Relaxed structures: I4/mcm W5Si3(101) on P-3m1 CaMg2Sb2(0001)

3 cells of W5Si3(101) on 8 of CaMg2Sb2(0001), with [010] along [11-20]; the film is strained by −0.4% and −3.0% in the plane and +1.7% along its normal. The learned potential PET-MAD placed the film on the substrate, for up to three pairs of terminations. DFT then relaxed up to 6 Å on each side of the interface, with the rest of the substrate held and the rest of the film rigid, and the same atoms of each slab alone.

The interface (24 Ca, 48 Mg, 48 Sb, 54 Si and 90 W atoms), relaxed in r2SCAN+rVV10:
264
Lattice="-9.3036 0 0 4.6518 -16.1143 0 0 0 48" pbc="T T F"
Mg -2.329 -14.767 6.774
Mg 2.323 -14.767 6.774
Mg -4.655 -10.738 6.774
Mg -0.003 -10.738 6.774
Mg -6.981 -6.71 6.774
Mg -2.329 -6.71 6.774
Mg -4.655 -2.681 6.774
Mg -0.003 -2.681 6.774
Sb -4.653 -13.425 7.369
Sb -0.001 -13.425 7.369
Sb -2.327 -9.397 7.369
Sb 2.325 -9.397 7.369
Sb -4.653 -5.368 7.369
Sb -0.001 -5.368 7.369
Sb -6.979 -1.34 7.369
Sb -2.327 -1.34 7.369
Ca -4.648 -16.112 9.325
Ca 0.004 -16.112 9.325
Ca -2.322 -12.084 9.325
Ca 2.33 -12.084 9.325
Ca -4.648 -8.055 9.325
Ca 0.004 -8.055 9.325
Ca -6.974 -4.027 9.325
Ca -2.322 -4.027 9.325
Sb -2.326 -14.771 11.152
Sb 2.326 -14.771 11.152
Sb -4.652 -10.743 11.152
Sb 0 -10.743 11.152
Sb -6.978 -6.714 11.152
Sb -2.326 -6.714 11.152
Sb -4.652 -2.686 11.152
Sb 0 -2.686 11.152
Mg -4.652 -13.429 12.079
Mg 0 -13.429 12.079
Mg -2.326 -9.4 12.079
Mg 2.326 -9.4 12.079
Mg -4.652 -5.371 12.079
Mg 0 -5.371 12.079
Mg -6.978 -1.343 12.079
Mg -2.326 -1.343 12.079
Mg -2.326 -14.771 14.057
Mg 2.326 -14.771 14.057
Mg -4.652 -10.743 14.057
Mg 0 -10.743 14.057
Mg -6.978 -6.714 14.057
Mg -2.326 -6.714 14.057
Mg -4.652 -2.686 14.057
Mg 0 -2.686 14.057
Sb -4.652 -13.429 14.985
Sb 0 -13.429 14.985
Sb -2.326 -9.4 14.985
Sb 2.326 -9.4 14.985
Sb -4.652 -5.371 14.985
Sb 0 -5.371 14.985
Sb -6.978 -1.343 14.985
Sb -2.326 -1.343 14.985
Ca -2.326 -12.086 16.837
Ca 2.326 -12.086 16.837
Ca -4.652 -8.057 16.837
Ca 0 -8.057 16.837
Ca -6.978 -4.029 16.837
Ca -2.326 -4.029 16.837
Ca -4.652 0 16.837
Ca 0 0 16.837
Sb -2.326 -14.771 18.69
Sb 2.326 -14.771 18.69
Sb -4.652 -10.743 18.69
Sb 0 -10.743 18.69
Sb -6.978 -6.714 18.69
Sb -2.326 -6.714 18.69
Sb -4.652 -2.686 18.69
Sb 0 -2.686 18.69
Mg -4.652 -13.429 19.617
Mg 0 -13.429 19.617
Mg -2.326 -9.4 19.617
Mg 2.326 -9.4 19.617
Mg -4.652 -5.371 19.617
Mg 0 -5.371 19.617
Mg -6.978 -1.343 19.617
Mg -2.326 -1.343 19.617
Mg -2.326 -14.771 21.595
Mg 2.326 -14.771 21.595
Mg -4.652 -10.743 21.595
Mg 0 -10.743 21.595
Mg -6.978 -6.714 21.595
Mg -2.326 -6.714 21.595
Mg -4.652 -2.686 21.595
Mg 0 -2.686 21.595
Sb -4.695 -13.398 22.455
Sb 0.003 -13.41 22.51
Sb 0.031 -5.383 22.541
Sb -6.978 -1.38 22.481
Sb -2.339 -1.386 22.485
Sb -2.331 -9.365 22.584
Sb 2.359 -9.402 22.576
Sb -4.639 -5.361 22.582
Ca 4.553 -16.11 24.203
Ca -2.492 -12.005 24.312
Ca 0.117 -8.098 24.306
Ca -4.6 -0.128 24.302
Ca 2.272 -12.136 24.427
Ca -2.209 -4.053 24.397
Ca -4.682 -7.975 24.48
Ca -6.983 -3.929 24.512
Sb -2.347 -14.744 25.398
Sb 2.455 -14.797 26.195
Sb -0.096 -2.502 26.189
Sb -1.622 -6.683 26.334
Sb -4.952 -11.103 26.504
Sb -6.423 -6.384 26.596
Mg -2.68 -9.454 26.7
Sb -5.038 -2.6 26.709
Mg -0.138 -13.929 26.795
Sb -0.155 -10.899 26.822
Mg -2.537 -1.318 26.963
Mg -7.485 -0.625 27.15
Mg -3.806 -5.298 27.303
Mg 0.554 -4.889 27.538
Mg -3.549 -13.661 27.675
Mg 1.236 -8.497 27.981
W 3.428 -15.035 28.934
Si 1.711 -13.267 28.917
Si -5.882 -9.732 28.889
Si -3.049 -7.888 28.888
W -6.042 -4.371 28.902
Si -1.39 -15.004 29.033
Si -7.653 -2.555 29.023
W -1.252 -9.575 29.098
W -5.406 -7.266 29.131
Si -1.604 -4.259 29.078
W -0.698 -1.92 29.09
W -0.636 -12.597 29.195
W -5.412 -1.368 29.298
W -5.347 -12.143 29.357
W -0.813 -6.815 29.385
Si -2.918 -11.688 29.482
Si 1.643 -6.442 29.647
Si -2.965 -1.095 29.578
W 1.33 -10.916 29.943
W -8.062 -0.172 29.988
W -3.434 -5.602 30.094
W 0.749 -15.042 30.601
W 0.704 -4.297 30.59
Si -4.419 -3.359 30.57
W -3.928 -9.648 30.654
Si -4.421 -14.156 30.776
Si 0.25 -8.826 30.889
W -2.033 -13.794 31.313
W -1.333 -10.788 31.327
W -6.653 -8.402 31.318
W -5.969 -5.363 31.3
W -2.039 -3.04 31.34
W -1.334 -0.045 31.264
Si -5.978 -10.822 31.383
Si -1.347 -5.447 31.399
Si -5.986 -0.077 31.361
W 2.638 -13.316 31.526
W -6.643 -2.579 31.502
W -2.04 -7.931 31.571
Si 0.245 -12.798 31.675
Si -4.431 -7.425 31.715
Si 0.235 -2.053 31.654
W -3.882 -12.086 32.108
W 0.751 -6.706 32.132
W -3.914 -1.366 32.12
W 1.244 -10.784 32.836
W -8.071 -0.034 32.837
W -3.428 -5.401 32.882
Si 1.749 -15.336 33.152
Si -2.895 -9.974 33.203
Si -7.555 -4.582 33.174
W -0.622 -14.865 33.474
W -5.267 -9.502 33.503
W -0.624 -4.12 33.492
Si 3.351 -11.958 33.592
W -1.323 -11.949 33.568
W -5.983 -6.558 33.564
Si -1.309 -6.576 33.612
Si -5.966 -1.21 33.595
W -1.326 -1.183 33.56
W 4.013 -14.425 33.703
W -0.628 -9.037 33.704
W -5.291 -3.673 33.725
Si -2.892 -13.939 33.971
Si 1.769 -8.564 33.965
Si -2.892 -3.175 33.961
W 1.253 -13.152 34.368
W -3.398 -7.78 34.368
W -8.05 -2.409 34.368
W -3.884 -11.847 35.047
W 0.768 -6.476 35.047
W -3.884 -1.105 35.047
Si 0.25 -11.072 35.443
Si -4.402 -5.7 35.443
Si -9.054 -0.329 35.443
W -2.004 -15.98 35.698
W 2.647 -10.609 35.698
W -2.004 -5.237 35.698
W -1.315 -13.06 35.82
Si 3.336 -13.059 35.823
W -5.966 -7.688 35.82
Si -1.316 -7.687 35.823
Si -5.967 -2.316 35.823
W -1.315 -2.317 35.82
W 2.646 -15.512 35.948
W -2.005 -10.14 35.948
W -6.657 -4.769 35.948
Si 0.246 -15.032 36.173
Si -4.405 -9.661 36.173
Si 0.246 -4.289 36.173
W -3.882 -14.26 36.583
W 0.769 -8.888 36.583
W -3.882 -3.517 36.583
W 1.245 -12.967 37.245
W -3.406 -7.595 37.245
W -8.058 -2.224 37.245
Si -2.885 -12.187 37.656
Si 1.767 -6.816 37.656
Si -2.885 -1.444 37.656
W -5.271 -11.701 37.876
W -0.62 -6.33 37.876
W -5.271 -0.958 37.876
Si 3.339 -14.181 38.017
Si -1.313 -8.81 38.017
Si -5.965 -3.439 38.017
W -1.302 -14.194 38.077
W -5.954 -8.823 38.077
W -1.302 -3.452 38.077
W -0.661 -11.245 38.211
W -5.313 -5.874 38.211
W -0.661 -0.502 38.211
Si 1.757 -10.777 38.345
Si -2.895 -5.406 38.345
Si -7.547 -0.034 38.345
W 1.239 -15.349 38.798
W -3.412 -9.978 38.798
W 1.239 -4.606 38.798
W -3.871 -14.034 39.439
W 0.781 -8.662 39.439
W -3.871 -3.291 39.439
W 2.55 -12.814 39.942
W -2.102 -7.443 39.942
W -6.753 -2.071 39.942
Si 0.099 -13.289 40.049
Si -4.552 -7.917 40.049
Si 0.099 -2.546 40.049
W -2.104 -12.166 40.246
W -6.756 -6.795 40.246
W -2.104 -1.423 40.246
W -1.348 -15.403 40.336
W -6 -10.031 40.336
W -1.348 -4.66 40.336
Si 3.427 -15.141 40.502
Si -1.224 -9.77 40.502
Si -5.876 -4.398 40.502
W 0.875 -11.021 40.761
W -3.777 -5.65 40.761
W -8.429 -0.278 40.761
Si -4.56 -12.062 40.879
Si 0.091 -6.69 40.879
Si -4.56 -1.319 40.879
W 1.144 -15.235 41.298
W -3.508 -9.864 41.298
W 1.144 -4.492 41.298

The strained slab of I4/mcm W5Si3(101) alone (54 Si and 90 W atoms), relaxed in r2SCAN+rVV10:
144
Lattice="-9.3036 0 0 4.6518 -16.1143 0 0 0 25.6" pbc="T T F"
Si 1.694 -13.205 6.497
Si -2.958 -7.834 6.498
Si -7.61 -2.462 6.498
Si -1.457 -14.993 6.732
Si -6.109 -9.621 6.732
Si -1.457 -4.25 6.732
W 3.229 -15.158 6.861
W -1.423 -9.787 6.861
W -6.074 -4.415 6.861
W -0.647 -12.642 7.065
Si -3.002 -11.893 7.118
W -5.299 -7.271 7.065
Si 1.65 -6.521 7.118
W -0.647 -1.9 7.065
Si -3.002 -1.15 7.117
W -5.477 -12.091 7.197
W -0.825 -6.72 7.198
W -5.476 -1.348 7.197
W 1.26 -10.98 7.791
W -3.391 -5.608 7.791
W -8.043 -0.237 7.791
W 0.782 -15.081 8.153
Si -4.358 -14.072 8.23
W -3.87 -9.71 8.154
Si 0.294 -8.701 8.231
W 0.782 -4.338 8.154
Si -4.358 -3.329 8.23
W -2.056 -13.772 9.062
W -1.326 -10.767 9.082
W -6.708 -8.401 9.062
W -5.977 -5.395 9.082
W -2.057 -3.029 9.061
W -1.326 -0.024 9.082
W 2.676 -13.316 9.248
Si -5.965 -10.767 9.153
W -1.976 -7.944 9.249
Si -1.313 -5.396 9.153
W -6.627 -2.573 9.249
Si -5.965 -0.024 9.152
Si 0.26 -12.865 9.492
Si -4.391 -7.493 9.492
Si 0.26 -2.122 9.492
W -3.891 -12.071 9.856
W 0.761 -6.7 9.856
W -3.89 -1.328 9.856
W 1.229 -10.783 10.587
W -3.423 -5.412 10.588
W -8.074 -0.041 10.588
Si 1.749 -15.347 10.932
Si -2.903 -9.975 10.932
Si -7.555 -4.604 10.932
W -0.622 -14.864 11.226
W -5.273 -9.493 11.226
W -0.621 -4.121 11.226
Si 3.345 -11.962 11.336
W -1.327 -11.949 11.325
W -5.979 -6.577 11.325
Si -1.307 -6.59 11.336
Si -5.958 -1.219 11.336
W -1.327 -1.206 11.325
W 4.009 -14.428 11.462
W -0.643 -9.057 11.462
W -5.295 -3.685 11.462
Si -2.899 -13.94 11.712
Si 1.753 -8.568 11.712
Si -2.898 -3.197 11.712
W 1.253 -13.157 12.113
W -3.399 -7.786 12.113
W -8.05 -2.414 12.113
W -3.884 -11.853 12.791
W 0.768 -6.482 12.791
W -3.884 -1.11 12.791
Si 0.249 -11.078 13.188
Si -4.402 -5.706 13.188
Si -9.054 -0.335 13.188
W -2.005 -15.986 13.443
W 2.647 -10.614 13.443
W -2.005 -5.243 13.443
W -1.315 -13.066 13.565
Si 3.336 -13.064 13.568
W -5.967 -7.694 13.565
Si -1.316 -7.693 13.568
Si -5.968 -2.321 13.568
W -1.315 -2.323 13.565
W 2.646 -15.518 13.693
W -2.006 -10.146 13.693
W -6.658 -4.775 13.693
Si 0.246 -15.038 13.918
Si -4.406 -9.666 13.918
Si 0.246 -4.295 13.918
W -3.883 -14.265 14.328
W 0.769 -8.894 14.328
W -3.883 -3.522 14.328
W 1.245 -12.972 14.99
W -3.407 -7.601 14.99
W -8.058 -2.23 14.99
Si -2.885 -12.193 15.401
Si 1.766 -6.821 15.401
Si -2.885 -1.45 15.401
W -5.272 -11.707 15.62
W -0.62 -6.335 15.62
W -5.272 -0.964 15.62
W -1.303 -14.2 15.822
Si 3.338 -14.187 15.762
W -5.954 -8.829 15.822
Si -1.314 -8.816 15.762
W -1.302 -3.457 15.822
Si -5.965 -3.444 15.762
W -0.661 -11.251 15.956
W -5.313 -5.879 15.956
W -0.661 -0.508 15.956
Si 1.757 -10.783 16.089
Si -2.895 -5.412 16.089
Si -7.547 -0.04 16.089
W 1.239 -15.355 16.542
W -3.413 -9.983 16.542
W 1.239 -4.612 16.542
W -3.871 -14.04 17.184
W 0.781 -8.668 17.184
W -3.871 -3.297 17.184
W 2.55 -12.82 17.687
W -2.102 -7.448 17.687
W -6.754 -2.077 17.687
Si 0.099 -13.294 17.793
Si -4.553 -7.923 17.793
Si 0.099 -2.551 17.793
W -2.105 -12.172 17.991
W -6.757 -6.8 17.991
W -2.105 -1.429 17.991
W -1.349 -15.409 18.081
W -6 -10.037 18.081
W -1.349 -4.666 18.081
Si 3.427 -15.147 18.247
Si -1.225 -9.775 18.247
Si -5.877 -4.404 18.247
W 0.874 -11.027 18.506
W -3.777 -5.655 18.506
W -8.429 -0.284 18.506
Si -4.561 -12.067 18.623
Si 0.091 -6.696 18.623
Si -4.561 -1.324 18.623
W 1.144 -15.241 19.043
W -3.508 -9.87 19.043
W 1.144 -4.498 19.043
